Relaxed structures from a DFT study of the aqueous equilibrium [Cr(H2O)6]³⁺ + CH2N5⁻ ⇌ [Cr(CH3N5)(OH)(H2O)4]²⁺ + H2O; ligand, in any protonation state: 5-aminotetrazolate

They can include metastable forms and fragments. Learned potentials proposed many of the starting structures.

A dissolved species (1 C, 1 Cr, 12 H, 5 N and 5 O atoms, charge +2, quartet), relaxed in B3LYP-D4 in a continuum of water:
24
pbc="F F F"
Cr -0.625 -0.496 0.424
N 1.974 1.865 0.412
C 1.64 1.276 -0.726
N 0.682 0.343 -0.899
N 0.653 0.028 -2.217
N 1.524 0.697 -2.856
N 2.157 1.484 -1.957
H 1.531 1.489 1.261
H 2.768 2.497 0.454
O -2.052 -1.406 1.567
O -1.802 1.149 0.388
O -1.656 -1.175 -1.238
O 0.355 0.158 1.869
O 0.442 -2.221 0.43
H -2.022 -2.075 -1.209
H -2.212 1.379 -0.464
H -2.711 -0.819 1.977
H 0.898 -2.433 1.262
H -0.173 0.31 2.669
H 2.909 2.114 -2.24
H -1.732 -1.992 2.276
H -1.135 -1.104 -2.062
H -0.011 -3.033 0.141
H -1.404 1.966 0.737

A dissolved species (1 C, 1 Cr, 12 H, 5 N and 5 O atoms, charge +2, quartet), relaxed in B3LYP-D4 in a continuum of water:
24
pbc="F F F"
Cr -0.367 -0.338 -0.756
N 2.384 0.283 1.346
C 1.188 0.721 1.708
N 0.034 0.573 1.026
N -0.949 1.152 1.758
N -0.477 1.64 2.833
N 0.851 1.391 2.832
H 2.448 -0.131 0.406
H 3.207 0.507 1.896
O -2.363 -0.119 -0.249
O -0.999 -1.212 -2.491
O -0.422 -2.145 0.153
O 1.451 -0.504 -1.137
O -0.447 1.441 -1.721
H 1.448 1.692 3.604
H -2.975 0.171 -0.946
H -2.492 0.48 0.514
H -0.79 -2.154 -2.61
H -0.732 -0.767 -3.315
H 0.271 -2.785 -0.088
H -1.268 -2.627 0.145
H 1.672 -1.269 -1.69
H -1.077 2.102 -1.383
H 0.404 1.899 -1.833

A dissolved species (1 C, 1 Cr, 12 H, 5 N and 5 O atoms, charge +2, quartet), relaxed in B3LYP-D4 in a continuum of water:
24
pbc="F F F"
Cr -0.391 -0.47 -0.596
N 2.366 1.329 0.654
C 1.282 1.212 1.405
N 0.146 0.559 1.085
N -0.71 0.698 2.126
N -0.179 1.385 3.054
N 1.063 1.72 2.638
H 2.362 0.809 -0.233
H 3.196 1.794 1.008
O -2.292 -0.529 0.22
O -1.137 -1.524 -2.18
O 0.032 -2.224 0.328
O 1.344 -0.371 -1.27
O -0.929 1.262 -1.496
H 1.687 2.276 3.224
H -2.78 -1.368 0.171
H -2.307 -0.241 1.156
H -0.603 -2.278 -2.486
H -1.36 -1.01 -2.976
H 0.775 -2.73 -0.044
H -0.7 -2.852 0.459
H 1.393 -0.352 -2.239
H -0.396 1.545 -2.259
H -1.863 1.359 -1.75

A dissolved species (1 C, 1 Cr, 12 H, 5 N and 5 O atoms, charge +2, quartet), relaxed in B3LYP-D4 in a continuum of water:
24
pbc="F F F"
Cr -0.597 -0.461 0.396
N 2.009 1.901 0.353
C 1.679 1.289 -0.775
N 0.718 0.357 -0.935
N 0.698 0.014 -2.246
N 1.576 0.667 -2.892
N 2.206 1.469 -2.005
H 1.557 1.548 1.207
H 2.806 2.529 0.387
O -2.022 -1.361 1.547
O -1.759 1.19 0.266
O -1.606 -1.185 -1.262
O 0.365 0.237 1.832
O 0.485 -2.174 0.442
H -1.949 -2.093 -1.219
H -1.823 1.749 1.06
H -2.673 -0.774 1.968
H 0.931 -2.371 1.284
H -0.16 0.369 2.637
H 2.962 2.092 -2.296
H -1.701 -1.956 2.247
H -1.077 -1.116 -2.082
H 0.041 -2.993 0.16
H -2.664 1.075 -0.073

A dissolved species (1 C, 1 Cr, 12 H, 5 N and 5 O atoms, charge +2, quartet), relaxed in B3LYP-D4 in a continuum of water:
24
pbc="F F F"
Cr 0.194 0.671 0.497
N -1.236 -1.095 -2.14
C -0.598 -1.828 -1.129
N -0.09 -1.248 -0.026
N 0.446 -2.237 0.707
N 0.283 -3.352 0.066
N -0.37 -3.135 -1.089
H -1.126 -1.545 -3.051
H -2.24 -1 -1.955
O 0.692 -0.044 2.303
O 0.545 2.566 1.132
O 2.109 0.621 -0.103
O -1.695 0.881 1.145
O -0.378 1.262 -1.303
H 0.87 -1.012 2.258
H 1.426 0.375 2.786
H 1.23 3.08 0.669
H -0.225 3.152 1.236
H 2.72 0.063 0.412
H 2.269 0.415 -1.041
H -2.403 0.915 0.478
H -1.991 0.264 1.838
H 0.265 1.766 -1.832
H -0.697 0.464 -1.859

A dissolved species (1 C, 1 Cr, 12 H, 5 N and 5 O atoms, charge +2, quartet), relaxed in B3LYP-D4 in a continuum of water:
24
pbc="F F F"
Cr 0.657 0.484 0.131
N -2.091 -0.962 -1.466
C -1.915 -1.225 -0.093
N -0.896 -0.708 0.616
N -1.035 -1.166 1.866
N -2.091 -1.922 1.909
N -2.667 -1.981 0.699
H -2.997 -0.517 -1.642
H -2.067 -1.829 -2.012
O 1.191 0.353 2.062
O 2.263 1.657 -0.254
O 1.801 -1.096 -0.332
O -0.411 2.118 0.604
O -0.02 0.617 -1.715
H 2.095 2.565 -0.563
H -0.091 2.66 1.347
H 1.555 -1.59 -1.136
H 0.602 0.423 -2.438
H 0.602 -0.283 2.534
H -0.855 0.012 -1.825
H 1.932 -1.759 0.37
H 2.965 1.292 -0.821
H 2.113 0.128 2.277
H -0.637 2.729 -0.12

A dissolved species (1 C, 1 Cr, 12 H, 5 N and 5 O atoms, charge +2, quartet), relaxed in B3LYP-D4 in a continuum of water:
24
pbc="F F F"
Cr -0.223 1.002 -0.494
N 1.243 -3.582 1.717
C 0.476 -2.514 1.354
N 0.864 -1.535 0.528
N -0.183 -0.7 0.535
N -1.146 -1.13 1.305
N -0.769 -2.277 1.841
H 2.008 -3.821 1.092
H 0.741 -4.382 2.093
O -0.905 0.097 -2.153
O -2.104 1.227 0.147
O -0.286 2.742 -1.532
O 0.452 2.067 1.069
O 1.657 0.57 -1.004
H -0.452 -0.716 -2.442
H -1.86 -0.09 -2.186
H -2.38 2.099 0.484
H -2.341 0.556 0.824
H 0.31 3.461 -1.258
H -0.25 2.696 -2.503
H -0.032 1.974 1.91
H 1.399 1.985 1.283
H 1.88 -0.332 -0.663
H 1.903 0.604 -1.946

A dissolved species (1 C, 1 Cr, 12 H, 5 N and 5 O atoms, charge +2, quartet), relaxed in B3LYP-D4 in a continuum of water:
24
pbc="F F F"
Cr -1.095 -0.011 0.056
N 4.181 -0.469 -0.041
C 2.936 0.042 0.185
N 1.789 -0.545 -0.177
N 0.857 0.283 0.312
N 1.386 1.307 0.925
N 2.701 1.191 0.869
H 4.948 0.197 0.006
H 4.259 -1.146 -0.795
O -1.203 -1.065 1.765
O -1.392 1.651 1.126
O -3.08 -0.29 -0.224
O -1.101 1.045 -1.651
O -0.567 -1.682 -0.898
H -1.354 -2.024 1.693
H -1.804 -0.732 2.455
H -0.548 2.116 1.321
H -2.024 2.313 0.793
H -3.432 -0.172 -1.124
H -3.489 -1.095 0.14
H -0.606 0.674 -2.404
H -0.842 1.982 -1.586
H -0.939 -1.861 -1.78
H 0.42 -1.709 -0.967

A dissolved species with 12 outer waters (1 C, 1 Cr, 36 H, 5 N and 17 O atoms, charge +2, quartet), relaxed in B3LYP-D4 in a continuum of water:
60
pbc="F F F"
Cr -0.662 -0.718 0.029
N 1.737 1.015 1.951
C 0.51 0.863 2.439
N -0.525 0.24 1.841
N -1.586 0.33 2.678
N -1.265 0.967 3.735
N 0.034 1.314 3.619
H 1.935 0.478 1.099
H 2.481 1.415 2.535
O -2.693 -0.625 0.315
O -1.028 -1.687 -1.719
O -0.59 -2.486 1.004
O 1.236 -0.753 -0.167
O -0.749 1.061 -0.899
H 0.55 1.842 4.371
H -3.223 -1.349 -0.109
H -2.958 -0.532 1.247
H -0.306 -2.31 -2.012
H -1.246 -1.101 -2.512
H 0.229 -3.003 0.82
H -1.37 -3.116 0.972
H 1.531 -0.502 -1.057
H -0.126 1.141 -1.672
H -1.653 1.284 -1.26
O -1.642 -0.122 -3.752
H -2.287 0.457 -3.288
H -0.813 0.405 -3.747
O -2.678 -4.111 0.98
H -2.444 -5.03 0.78
H -3.148 -3.78 0.181
O 0.757 1.134 -3.113
H 1.419 0.398 -3.188
H 1.192 1.934 -3.443
O 3.718 2.208 3.73
H 4.424 1.638 4.069
H 4.168 3.029 3.408
O -3.116 1.526 -2.047
H -3.864 1.176 -1.54
H -3.355 2.455 -2.295
O 2.404 -0.998 -3.302
H 1.96 -1.836 -3.032
H 3.231 -0.974 -2.796
O -3.745 4.082 -2.749
H -3.111 4.733 -2.407
H -3.732 4.213 -3.711
O 1.025 -3.244 -2.435
H 1.422 -3.494 -1.566
H 0.916 -4.063 -2.941
O 1.858 -3.28 0.143
H 2.664 -3.513 0.627
H 1.833 -2.28 0.064
O 4.82 4.542 2.817
H 5.288 4.451 1.972
H 5.474 4.935 3.416
O -3.592 -2.671 -1.149
H -4.311 -2.676 -1.799
H -2.759 -2.518 -1.644
O 1.596 2.692 5.379
H 1.727 2.275 6.245
H 2.44 2.541 4.883
